Relaxed surfaces of KRuP (P4/nmm)

Miller indices refer to the conventional cell with roughly a = 4.0 Å, c = 7.7 Å. A slab's termination, or an adsorbate's site, needn't be the most stable one. Unless it was free, the lattice is the bulk crystal's, which may come from another functional.

A (001) slab (4 K, 4 P and 4 Ru atoms), relaxed in r2SCAN+rVV10 with the first 4 atoms held:
12
Lattice="4.044 0 0 0 4.044 0 0 0 28.955" pbc="T T F"
P 1.011 1.011 11.641
K 3.033 3.033 13.194
K 1.011 1.011 15.761
P 3.033 3.033 17.314
K 1.011 1.011 7.672
P 3.033 3.033 9.342
Ru 3.033 1.011 10.48
Ru 1.011 3.033 10.48
Ru 3.033 1.011 18.475
Ru 1.011 3.033 18.475
P 1.011 1.011 19.613
K 3.033 3.033 21.283

A (111) slab (10 K, 10 P and 10 Ru atoms), relaxed in r2SCAN+rVV10:
30
Lattice="5.7191 0 0 2.8596 8.4776 0 0 0 28.2413" pbc="T T F"
K 2.86 0.552 6.735
P 5.719 0.148 8.227
K 5.719 4.006 8.766
Ru 4.318 7.12 9.072
Ru 7.12 7.12 9.072
P 2.86 5.477 9.738
P 5.719 7.579 10.822
K 5.719 0.484 11.305
K 2.86 2.721 11.476
Ru 4.291 5.831 11.543
Ru 7.147 5.831 11.543
P 5.719 4.181 12.331
P 2.86 6.275 13.325
K 5.719 7.685 13.925
Ru 4.295 4.619 14.121
Ru 7.144 4.619 14.121
K 5.719 1.554 14.317
P 2.86 2.964 14.917
P 5.719 5.058 15.91
Ru 1.428 3.408 16.699
Ru 4.291 3.408 16.699
K 2.86 6.518 16.765
K 2.86 0.277 16.936
P 5.719 1.66 17.42
P 2.86 3.762 18.503
Ru 1.401 2.118 19.169
Ru 4.318 2.118 19.169
K 5.719 5.233 19.476
P 2.86 0.614 20.014
K 5.719 0.209 21.507

A (111) slab (14 K, 14 P and 14 Ru atoms), relaxed in r2SCAN+rVV10:
42
Lattice="5.7191 0 0 2.8596 8.4776 0 0 0 33.6253" pbc="T T F"
K 2.86 0.608 6.753
P 5.719 0.255 8.281
K 5.719 4.083 8.752
Ru 4.314 7.209 9.103
Ru 7.124 7.209 9.103
P 2.86 5.543 9.733
P 5.719 7.643 10.85
K 5.719 0.56 11.376
K 2.86 2.783 11.472
Ru 4.293 5.882 11.544
Ru 7.145 5.882 11.544
P 5.719 4.239 12.353
P 2.86 6.353 13.304
K 5.719 7.799 13.935
Ru 4.293 4.706 14.141
Ru 7.145 4.706 14.141
K 5.719 1.703 14.508
P 2.86 3.117 15.04
P 5.719 5.247 15.898
K 2.86 6.674 16.459
Ru 1.432 3.655 16.813
Ru 4.287 3.655 16.813
K 2.86 0.636 17.167
P 5.719 2.063 17.728
P 2.86 4.193 18.585
K 5.719 5.607 19.117
Ru 1.426 2.604 19.484
Ru 4.293 2.604 19.484
K 2.86 7.988 19.69
P 2.86 0.957 20.321
P 5.719 3.071 21.272
Ru 1.426 1.428 22.081
Ru 4.293 1.428 22.081
K 2.86 4.527 22.153
K 5.719 6.75 22.25
P 2.86 8.144 22.776
P 2.86 1.767 23.893
Ru 1.405 0.101 24.522
Ru 4.314 0.101 24.522
K 5.719 3.227 24.874
P 5.719 7.055 25.344
K 2.86 6.701 26.872

A (100) slab (8 K, 8 P and 8 Ru atoms), relaxed in r2SCAN+rVV10:
24
Lattice="4.044 0 0 0 7.9808 0 0 0 29.7141" pbc="T T F"
K 3.033 2.382 7.254
P 3.033 6.791 7.861
Ru 1.011 7.809 7.915
P 1.011 1.134 9.812
K 1.011 5.143 9.761
Ru 3.033 7.927 9.846
K 3.033 2.691 11.786
Ru 1.011 7.946 11.837
P 3.033 6.784 11.86
P 1.011 1.15 13.835
K 1.011 5.257 13.863
Ru 3.033 7.975 13.857
Ru 1.011 0.006 15.858
K 3.033 2.724 15.851
P 3.033 6.83 15.879
Ru 3.033 0.035 17.877
P 1.011 1.197 17.854
K 1.011 5.29 17.928
Ru 1.011 0.054 19.868
P 3.033 6.847 19.902
K 3.033 2.838 19.953
Ru 3.033 0.172 21.799
P 1.011 1.19 21.854
K 1.011 5.599 22.46

A (103) slab (10 K, 10 P and 10 Ru atoms), relaxed in r2SCAN+rVV10 with the first 12 atoms held:
30
Lattice="4.044 0 0 0 14.5217 0 0 0 27.862" pbc="T T F"
K 3.033 8.129 12.225
Ru 1.011 12.995 12.264
P 1.011 10.672 12.411
P 3.033 13.63 13.228
K 1.011 1.651 13.415
Ru 3.033 11.306 13.375
K 3.033 4.75 14.447
Ru 1.011 9.617 14.487
P 1.011 7.293 14.634
P 3.033 10.251 15.451
Ru 3.033 7.927 15.598
K 1.011 12.794 15.637
K 3.033 0.242 7.629
P 1.011 2.755 7.99
Ru 3.033 3.281 8.853
K 3.033 11.378 9.922
Ru 1.011 1.741 10.022
P 1.011 13.966 10.178
K 1.011 5.105 10.579
P 3.033 2.431 11.003
Ru 3.033 0.106 11.13
Ru 1.011 6.296 16.732
P 1.011 3.971 16.859
K 3.033 1.296 17.283
P 3.033 6.957 17.684
Ru 3.033 4.66 17.841
K 1.011 9.545 17.941
Ru 1.011 3.12 19.009
P 3.033 3.646 19.872
K 1.011 6.159 20.233

A (102) slab (10 K, 10 P and 10 Ru atoms), relaxed in r2SCAN+rVV10 with the first 12 atoms held:
30
Lattice="4.044 0 0 0 11.3626 0 0 0 29.9847" pbc="T T F"
Ru 1.011 0.568 12.862
K 1.011 3.909 13.369
P 1.011 9.681 13.461
P 3.033 1.379 13.683
K 3.033 7.151 13.775
Ru 3.033 10.491 14.282
Ru 1.011 9.052 15.702
K 1.011 1.03 16.209
P 1.011 6.802 16.301
P 3.033 9.863 16.524
K 3.033 4.272 16.616
Ru 3.033 7.613 17.123
P 1.011 4.063 7.884
K 3.033 1.504 7.96
Ru 3.033 4.735 8.645
Ru 1.011 3.412 10.061
K 1.011 6.801 10.057
P 1.011 1.182 10.633
P 3.033 4.263 10.905
K 3.033 10.061 10.877
Ru 3.033 1.996 11.448
Ru 1.011 6.185 18.536
P 1.011 3.918 19.08
K 1.011 9.482 19.108
P 3.033 6.999 19.352
K 3.033 1.379 19.927
Ru 3.033 4.768 19.924
Ru 1.011 3.446 21.34
K 1.011 6.677 22.024
P 3.033 4.118 22.101

A (113) slab (12 K, 12 P and 12 Ru atoms), relaxed in r2SCAN+rVV10 with the first 14 atoms held:
36
Lattice="5.7191 0 0 2.8596 11.7169 0 0 0 27.315" pbc="T T F"
K 2.86 4.139 11.744
K 2.86 7.981 11.675
P 2.86 0.988 12.555
Ru 4.289 10.872 12.684
Ru 7.149 10.872 12.684
P 5.719 9.039 12.813
K 5.719 5.888 13.623
K 5.719 2.046 13.692
P 2.86 10.611 14.502
Ru 4.289 8.778 14.631
Ru 7.149 8.778 14.631
P 2.86 6.945 14.76
K 2.86 3.794 15.571
K 5.719 11.669 15.64
K 5.719 5.93 7.369
K 5.719 0.678 7.544
P 2.86 5.047 8.738
P 2.86 1.57 8.94
Ru 1.398 3.354 8.948
Ru 4.321 3.354 8.948
K 5.719 10.035 9.66
Ru 1.428 1.246 10.75
Ru 4.291 1.246 10.75
P 5.719 3.133 10.746
P 2.86 11.154 10.873
P 5.719 8.496 16.442
P 5.719 4.8 16.569
Ru 4.291 6.687 16.565
Ru 7.147 6.687 16.565
K 2.86 9.615 17.655
Ru 1.398 4.579 18.367
Ru 4.321 4.579 18.367
P 2.86 6.364 18.375
P 2.86 2.887 18.577
K 5.719 7.255 19.771
K 5.719 2.003 19.946

A (201) slab (12 K, 12 P and 12 Ru atoms), relaxed in r2SCAN+rVV10 with the first 14 atoms held:
36
Lattice="4.044 0 0 0 16.4659 0 0 0 26.6901" pbc="T T F"
K 1.011 9.119 11.07
K 3.033 3.374 11.7
P 1.011 13.113 12.082
Ru 1.011 5.998 12.365
Ru 3.033 14.231 12.365
P 3.033 7.117 12.648
K 1.011 0.389 13.03
K 3.033 11.11 13.66
P 1.011 4.383 14.042
Ru 3.033 5.502 14.325
Ru 1.011 13.735 14.325
P 3.033 14.853 14.609
K 1.011 8.126 14.99
K 3.033 2.381 15.62
K 3.033 5.037 7.264
P 1.011 14.358 8.225
Ru 1.011 7.14 8.605
Ru 3.033 15.296 8.581
K 1.011 1.384 8.839
P 3.033 8.143 8.819
K 3.033 12.04 9.255
P 1.011 5.374 10.101
Ru 3.033 6.503 10.431
Ru 1.011 14.77 10.46
P 3.033 15.94 10.786
P 1.011 12.026 15.904
Ru 3.033 13.196 16.23
Ru 1.011 4.997 16.259
P 3.033 6.126 16.589
K 1.011 15.926 17.436
P 1.011 3.357 17.871
K 3.033 10.116 17.851
Ru 3.033 4.36 18.085
Ru 1.011 12.67 18.109
P 3.033 13.608 18.465
K 1.011 6.463 19.426
